Relaxed surfaces of ZrCu4Ag (F-43m)

Miller indices refer to the conventional cell with roughly a = 6.9 Å. A slab's termination, or an adsorbate's site, needn't be the most stable one. Unless it was free, the lattice is the bulk crystal's, which may come from another functional.

A (110) slab (4 Ag, 16 Cu and 4 Zr atoms), relaxed in RPBE:
24
Lattice="5.007 0 0 0 7.081 0 0 0 25.0225" pbc="T T F"
Cu 0 2.815 7.596
Cu 1.259 0.875 8.718
Cu 3.748 0.875 8.718
Ag 0 5.296 8.825
Zr 2.504 3.505 8.909
Cu 2.504 6.162 9.888
Cu 0 2.624 10.04
Zr 0 7.048 11.203
Ag 2.504 1.771 11.3
Cu 1.259 4.414 11.283
Cu 3.748 4.414 11.283
Cu 0 2.687 12.549
Cu 2.504 6.228 12.474
Cu 1.245 0.873 13.739
Cu 3.762 0.873 13.739
Ag 0 5.312 13.723
Zr 2.504 3.507 13.82
Cu 2.504 6.164 14.983
Cu 0 2.621 15.134
Zr 0 7.046 16.113
Ag 2.504 1.756 16.198
Cu 1.245 4.416 16.304
Cu 3.762 4.416 16.304
Cu 2.504 6.355 17.426

A (110) slab with Cl added as an adsorbate (8 Ag, 1 Cl, 32 Cu and 8 Zr atoms), relaxed in RPBE with the first 26 atoms held:
49
Lattice="5.007 7.081 0 -5.007 7.081 0 0 0 25.0225" pbc="T T F"
Cu 0 2.815 6.346
Cu 0 9.896 6.346
Cu -3.748 7.956 7.468
Cu -1.259 7.956 7.468
Cu 1.259 7.956 7.468
Cu 3.748 7.956 7.468
Ag 0 5.296 7.575
Ag 0 12.377 7.575
Zr -2.504 10.586 7.659
Zr 2.504 10.586 7.659
Cu -2.504 6.162 8.638
Cu 2.504 6.162 8.638
Cu 0 2.624 8.79
Cu 0 9.705 8.79
Cu -1.259 4.414 10.033
Cu 1.259 4.414 10.033
Zr 0 7.048 9.953
Ag -2.504 8.852 10.05
Ag 2.504 8.852 10.05
Cu -1.259 11.495 10.033
Cu 1.259 11.495 10.033
Zr 0 14.129 9.953
Cu -2.504 6.228 11.224
Cu 2.504 6.228 11.224
Cu 0 2.687 11.299
Cu 0 9.768 11.299
Ag 0.006 5.309 12.463
Cu 1.243 7.947 12.467
Cu -3.765 7.958 12.488
Cu -1.249 7.951 12.466
Cu 3.772 7.952 12.495
Zr 2.511 10.599 12.543
Ag -0.003 12.405 12.486
Zr -2.51 10.591 12.563
Cu -2.522 6.182 13.741
Cu 2.525 6.197 13.768
Cu 0.015 2.608 13.9
Cu -0.002 9.673 13.869
Zr -0.005 7.025 14.833
Ag -2.492 8.833 14.926
Ag 2.473 8.865 14.879
Cu -1.249 4.405 15.031
Cu 1.228 4.454 15.046
Cu -1.286 11.433 14.974
Cu 1.26 11.467 14.981
Zr 0.004 14.129 14.979
Cu -2.389 6.347 16.18
Cu 2.42 6.365 16.219
Cl 4.451 6.899 17.417

A (110) slab with OH added as an adsorbate (8 Ag, 32 Cu, 1 H, 1 O and 8 Zr atoms), relaxed in RPBE with the first 26 atoms held:
50
Lattice="5.007 7.081 0 -5.007 7.081 0 0 0 25.0225" pbc="T T F"
Cu 0 2.815 6.346
Cu 0 9.896 6.346
Cu -3.748 7.956 7.468
Cu -1.259 7.956 7.468
Cu 1.259 7.956 7.468
Cu 3.748 7.956 7.468
Ag 0 5.296 7.575
Ag 0 12.377 7.575
Zr -2.504 10.586 7.659
Zr 2.504 10.586 7.659
Cu -2.504 6.162 8.638
Cu 2.504 6.162 8.638
Cu 0 2.624 8.79
Cu 0 9.705 8.79
Cu -1.259 4.414 10.033
Cu 1.259 4.414 10.033
Zr 0 7.048 9.953
Ag -2.504 8.852 10.05
Ag 2.504 8.852 10.05
Cu -1.259 11.495 10.033
Cu 1.259 11.495 10.033
Zr 0 14.129 9.953
Cu -2.504 6.228 11.224
Cu 2.504 6.228 11.224
Cu 0 2.687 11.299
Cu 0 9.768 11.299
Ag 0.009 5.308 12.464
Cu 1.241 7.947 12.467
Cu -3.767 7.956 12.485
Cu -1.251 7.952 12.467
Cu 3.772 7.953 12.499
Zr 2.511 10.604 12.538
Ag -0.003 12.401 12.482
Zr -2.513 10.587 12.565
Cu -2.518 6.175 13.733
Cu 2.523 6.19 13.758
Cu 0.019 2.605 13.907
Cu -0.009 9.677 13.868
Zr -0.01 7.027 14.837
Ag -2.497 8.829 14.933
Ag 2.457 8.881 14.868
Cu -1.252 4.397 15.03
Cu -1.285 11.438 14.979
Cu 1.253 11.476 14.989
Zr -0.008 14.127 15.026
Cu 1.231 4.458 15.059
Cu -2.385 6.342 16.171
Cu 2.405 6.403 16.206
O 4.364 7.054 16.971
H 4.348 7.767 17.628
